Relaxed surfaces of Ti2GeN (P63/mmc)

Miller indices refer to the conventional cell with roughly a = 3.0 Å, c = 12.8 Å. A slab's termination, or an adsorbate's site, needn't be the most stable one. Unless it was free, the lattice is the bulk crystal's, which may come from another functional.

A (10-10) slab (6 Ge, 6 N and 12 Ti atoms), relaxed in r2SCAN:
24
Lattice="3.0248 0 0 0 12.8601 0 0 0 23.4319" pbc="T T F"
Ge 1.512 3.215 7.343
Ti 0 1.254 8.357
Ti 0 5.177 8.357
N 1.512 0.065 9.035
N 1.512 6.365 9.035
Ti 0 7.454 9.924
Ti 0 11.836 9.924
Ge 0 3.215 10.048
Ge 1.512 9.645 10.49
Ti 1.512 1.197 10.911
Ti 1.512 5.233 10.911
N 0 0 11.716
N 0 6.43 11.716
Ti 1.512 7.627 12.521
Ti 1.512 11.663 12.521
Ge 1.512 3.215 12.942
Ge 0 9.645 13.384
Ti 0 1.024 13.508
Ti 0 5.406 13.508
N 1.512 6.495 14.397
N 1.512 12.795 14.397
Ti 0 7.684 15.075
Ti 0 11.607 15.075
Ge 1.512 9.645 16.089

A (10-10) slab with Cl added as an adsorbate (1 Cl, 12 Ge, 12 N and 24 Ti atoms), relaxed in r2SCAN with the first 32 atoms held:
49
Lattice="6.0496 0 0 0 12.8601 0 0 0 23.4319" pbc="T T F"
Ge 1.512 3.215 6.093
Ge 4.537 3.215 6.093
Ti 0 1.254 7.107
Ti 3.025 1.254 7.107
Ti 0 5.177 7.107
Ti 3.025 5.177 7.107
N 1.512 0.065 7.785
N 4.537 0.065 7.785
N 1.512 6.365 7.785
N 4.537 6.365 7.785
Ti 0 7.454 8.674
Ti 3.025 7.454 8.674
Ti 0 11.836 8.674
Ti 3.025 11.836 8.674
Ge 0 3.215 8.798
Ge 3.025 3.215 8.798
Ge 1.512 9.645 9.24
Ge 4.537 9.645 9.24
Ti 1.512 1.197 9.661
Ti 4.537 1.197 9.661
Ti 1.512 5.233 9.661
Ti 4.537 5.233 9.661
N 0 0 10.466
N 3.025 0 10.466
N 0 6.43 10.466
N 3.025 6.43 10.466
Ti 1.512 7.627 11.271
Ti 4.537 7.627 11.271
Ti 1.512 11.663 11.271
Ti 4.537 11.663 11.271
Ge 1.512 3.215 11.692
Ge 4.537 3.215 11.692
Ge 3.025 9.635 12.07
Ti 0 1.05 12.242
Ti 0 5.395 12.249
Ti 3.025 1.027 12.263
Ti 3.025 5.41 12.256
Ge 0.001 9.605 12.284
N 1.53 6.499 13.105
N 4.519 6.499 13.105
N 1.529 12.811 13.136
N 4.52 12.811 13.136
Ti 3.024 7.74 13.789
Ti 3.024 11.55 13.789
Ti 0 11.714 13.827
Ti 0 7.403 14.101
Ge 1.329 9.645 14.801
Ge 4.719 9.645 14.8
Cl 0.003 6.164 16.001

A (10-10) slab with Cl added as an adsorbate (1 Cl, 12 Ge, 12 N and 24 Ti atoms), relaxed in r2SCAN with the first 32 atoms held:
49
Lattice="6.0496 0 0 0 12.8601 0 0 0 23.4319" pbc="T T F"
Ge 1.512 3.215 6.093
Ge 4.537 3.215 6.093
Ti 0 1.254 7.107
Ti 3.025 1.254 7.107
Ti 0 5.177 7.107
Ti 3.025 5.177 7.107
N 1.512 0.065 7.785
N 4.537 0.065 7.785
N 1.512 6.365 7.785
N 4.537 6.365 7.785
Ti 0 7.454 8.674
Ti 3.025 7.454 8.674
Ti 0 11.836 8.674
Ti 3.025 11.836 8.674
Ge 0 3.215 8.798
Ge 3.025 3.215 8.798
Ge 1.512 9.645 9.24
Ge 4.537 9.645 9.24
Ti 1.512 1.197 9.661
Ti 4.537 1.197 9.661
Ti 1.512 5.233 9.661
Ti 4.537 5.233 9.661
N 0 0 10.466
N 3.025 0 10.466
N 0 6.43 10.466
N 3.025 6.43 10.466
Ti 1.512 7.627 11.271
Ti 4.537 7.627 11.271
Ti 1.512 11.663 11.271
Ti 4.537 11.663 11.271
Ge 1.512 3.215 11.692
Ge 4.537 3.215 11.692
Ti 3.026 1.053 12.243
Ti 6.047 1.051 12.244
Ti 0.011 5.398 12.245
Ti 3.015 5.397 12.244
Ge 0.016 9.605 12.214
Ge 3.009 9.606 12.22
N 4.538 6.488 13.007
N 1.511 12.84 13.131
N 4.538 12.83 13.13
N 1.512 6.474 13.172
Ti 0.011 11.66 13.803
Ti 3.013 11.669 13.804
Ti 3.082 7.55 13.996
Ti 5.993 7.56 13.992
Ge 4.525 9.711 14.719
Ge 1.523 9.634 14.828
Cl 4.54 6.594 15.841

A (10-10) slab (12 Ge, 12 N and 24 Ti atoms), relaxed in r2SCAN with the first 32 atoms held:
48
Lattice="6.0496 0 0 0 12.8601 0 0 0 23.4319" pbc="T T F"
Ge 1.512 3.215 6.093
Ge 4.537 3.215 6.093
Ti 0 1.254 7.107
Ti 3.025 1.254 7.107
Ti 0 5.177 7.107
Ti 3.025 5.177 7.107
N 1.512 0.065 7.785
N 4.537 0.065 7.785
N 1.512 6.365 7.785
N 4.537 6.365 7.785
Ti 0 7.454 8.674
Ti 3.025 7.454 8.674
Ti 0 11.836 8.674
Ti 3.025 11.836 8.674
Ge 0 3.215 8.798
Ge 3.025 3.215 8.798
Ge 1.512 9.645 9.24
Ge 4.537 9.645 9.24
Ti 1.512 1.197 9.661
Ti 4.537 1.197 9.661
Ti 1.512 5.233 9.661
Ti 4.537 5.233 9.661
N 0 0 10.466
N 3.025 0 10.466
N 0 6.43 10.466
N 3.025 6.43 10.466
Ti 1.512 7.627 11.271
Ti 4.537 7.627 11.271
Ti 1.512 11.663 11.271
Ti 4.537 11.663 11.271
Ge 1.512 3.215 11.692
Ge 4.537 3.215 11.692
Ge 0.001 9.645 12.132
Ge 3.025 9.645 12.134
Ti 0 1.021 12.261
Ti 3.025 1.022 12.261
Ti 0 5.408 12.261
Ti 3.025 5.408 12.26
N 1.512 6.499 13.147
N 4.537 6.498 13.147
N 1.512 12.791 13.148
N 4.537 12.791 13.148
Ti 0 7.685 13.828
Ti 3.024 7.683 13.828
Ti 0 11.605 13.828
Ti 3.024 11.607 13.828
Ge 1.514 9.645 14.847
Ge 4.534 9.644 14.846

A (10-10) slab (12 Ge, 12 N and 24 Ti atoms), relaxed in HSE06+D4 with the first 32 atoms held:
48
Lattice="6.0496 0 0 0 12.8601 0 0 0 23.4319" pbc="T T F"
Ge 1.512 3.215 6.093
Ge 4.537 3.215 6.093
Ti 0 1.254 7.107
Ti 3.025 1.254 7.107
Ti 0 5.177 7.107
Ti 3.025 5.177 7.107
N 1.512 0.065 7.785
N 4.537 0.065 7.785
N 1.512 6.365 7.785
N 4.537 6.365 7.785
Ti 0 7.454 8.674
Ti 3.025 7.454 8.674
Ti 0 11.836 8.674
Ti 3.025 11.836 8.674
Ge 0 3.215 8.798
Ge 3.025 3.215 8.798
Ge 1.512 9.645 9.24
Ge 4.537 9.645 9.24
Ti 1.512 1.197 9.661
Ti 4.537 1.197 9.661
Ti 1.512 5.233 9.661
Ti 4.537 5.233 9.661
N 0 0 10.466
N 3.025 0 10.466
N 0 6.43 10.466
N 3.025 6.43 10.466
Ti 1.512 7.627 11.271
Ti 4.537 7.627 11.271
Ti 1.512 11.663 11.271
Ti 4.537 11.663 11.271
Ge 1.512 3.215 11.692
Ge 4.537 3.215 11.692
Ge 0 9.645 12.059
Ge 3.025 9.645 12.059
Ti 0 1.005 12.238
Ti 3.025 1.005 12.238
Ti 0 5.425 12.238
Ti 3.025 5.425 12.238
N 1.512 6.496 13.119
N 4.537 6.496 13.119
N 1.512 12.795 13.119
N 4.537 12.795 13.119
Ti 0 7.677 13.77
Ti 3.025 7.677 13.77
Ti 0 11.613 13.77
Ti 3.025 11.613 13.77
Ge 1.512 9.645 14.752
Ge 4.537 9.645 14.752

A (10-10) slab with Cl added as an adsorbate (1 Cl, 12 Ge, 12 N and 24 Ti atoms), relaxed in HSE06+D4 with the first 32 atoms held:
49
Lattice="6.0496 0 0 0 12.8601 0 0 0 23.4319" pbc="T T F"
Ge 1.512 3.215 6.093
Ge 4.537 3.215 6.093
Ti 0 1.254 7.107
Ti 3.025 1.254 7.107
Ti 0 5.177 7.107
Ti 3.025 5.177 7.107
N 1.512 0.065 7.785
N 4.537 0.065 7.785
N 1.512 6.365 7.785
N 4.537 6.365 7.785
Ti 0 7.454 8.674
Ti 3.025 7.454 8.674
Ti 0 11.836 8.674
Ti 3.025 11.836 8.674
Ge 0 3.215 8.798
Ge 3.025 3.215 8.798
Ge 1.512 9.645 9.24
Ge 4.537 9.645 9.24
Ti 1.512 1.197 9.661
Ti 4.537 1.197 9.661
Ti 1.512 5.233 9.661
Ti 4.537 5.233 9.661
N 0 0 10.466
N 3.025 0 10.466
N 0 6.43 10.466
N 3.025 6.43 10.466
Ti 1.512 7.627 11.271
Ti 4.537 7.627 11.271
Ti 1.512 11.663 11.271
Ti 4.537 11.663 11.271
Ge 1.512 3.215 11.692
Ge 4.537 3.215 11.692
Ge 3.025 9.637 11.987
Ti 0 1.035 12.218
Ti 3.025 1.008 12.242
Ti 0 5.425 12.234
Ti 3.025 5.43 12.234
Ge 0 9.611 12.192
N 1.533 6.499 13.077
N 4.516 6.499 13.077
N 1.528 12.813 13.109
N 4.522 12.813 13.109
Ti 3.025 7.742 13.714
Ti 3.025 11.553 13.726
Ti 0 11.707 13.768
Ti 0 7.409 14.046
Ge 1.333 9.646 14.709
Ge 4.717 9.646 14.709
Cl 0 6.184 15.939
